Relaxed crystal structures

YScNi2Sb2 (P-4m2), relaxed in r2SCAN:
{"group": "P-4m2", "cell": {"a": 4.39, "c": 6.212}, "sites": [["Y", "1a", 0, 0, 0], ["Sc", "1c", 0.5, 0.5, 0.5], ["Sb", "1b", 0.5, 0.5, 0], ["Sb", "1d", 0, 0, 0.5], ["Ni", "2g", 0, 0.5, 0.2621]]}

Li2YScGe2 (P-4m2), relaxed in r2SCAN:
{"group": "P-4m2", "cell": {"a": 4.311, "c": 6.088}, "sites": [["Y", "1a", 0, 0, 0], ["Sc", "1c", 0.5, 0.5, 0.5], ["Ge", "1b", 0.5, 0.5, 0], ["Ge", "1d", 0, 0, 0.5], ["Li", "2g", 0, 0.5, 0.2606]]}

Li2YScGe2 (P-4m2), relaxed in r2SCAN:
{"group": "P-4m2", "cell": {"a": 4.557, "c": 6.44}, "sites": [["Y", "1a", 0, 0, 0], ["Sc", "1c", 0.5, 0.5, 0.5], ["Li", "1b", 0.5, 0.5, 0], ["Li", "1d", 0, 0, 0.5], ["Ge", "2g", 0, 0.5, 0.2647]]}

YScBe2B2 (P-3m1), relaxed in r2SCAN:
{"group": "P-3m1", "cell": {"a": 3.582, "c": 6.921}, "sites": [["Y", "1a", 0, 0, 0], ["Sc", "1b", 0, 0, 0.5], ["B", "2d", "1/3", "2/3", 0.2743], ["Be", "2d", "1/3", "2/3", 0.7227]]}

YScMg2B2 (P-4m2), relaxed in r2SCAN:
{"group": "P-4m2", "cell": {"a": 4.213, "c": 5.952}, "sites": [["Y", "1a", 0, 0, 0], ["Sc", "1c", 0.5, 0.5, 0.5], ["Mg", "1b", 0.5, 0.5, 0], ["Mg", "1d", 0, 0, 0.5], ["B", "2g", 0, 0.5, 0.2607]]}

Li2YScC2 (P-4m2), relaxed in r2SCAN:
{"group": "P-4m2", "cell": {"a": 3.887, "c": 5.491}, "sites": [["Y", "1a", 0, 0, 0], ["Sc", "1c", 0.5, 0.5, 0.5], ["Li", "1b", 0.5, 0.5, 0], ["Li", "1d", 0, 0, 0.5], ["C", "2g", 0, 0.5, 0.2656]]}

Li2YScC2 (R3m), relaxed in r2SCAN:
{"group": "R3m", "cell": {"a": 3.866, "c": 19.299}, "sites": [["Y", "3a", 0, 0, 0], ["C", "3a", 0, 0, 0.13], ["Li", "3a", 0, 0, 0.245], ["Sc", "3a", 0, 0, 0.5026], ["C", "3a", 0, 0, 0.6196], ["Li", "3a", 0, 0, 0.76]]}

Li2YScC2 (F-43m), relaxed in r2SCAN:
{"group": "F-43m", "cell": {"a": 11.006}, "sites": [["Y", "16e", 0.1245, 0.1245, 0.1245], ["Sc", "16e", 0.6277, 0.6277, 0.6277], ["Li", "16e", 0.3831, 0.3831, 0.3831], ["Li", "16e", 0.8696, 0.8696, 0.8696], ["C", "4a", 0, 0, 0], ["C", "4b", 0.5, 0.5, 0.5], ["C", "24g", 0.99, 0.25, 0.25]]}

Li2YScC2 (R3m), relaxed in HSEsol:
{"group": "R3m", "cell": {"a": 3.832, "c": 19.097}, "sites": [["Y", "3a", 0, 0, 0], ["C", "3a", 0, 0, 0.1299], ["Li", "3a", 0, 0, 0.2453], ["Sc", "3a", 0, 0, 0.5026], ["C", "3a", 0, 0, 0.6198], ["Li", "3a", 0, 0, 0.7593]]}
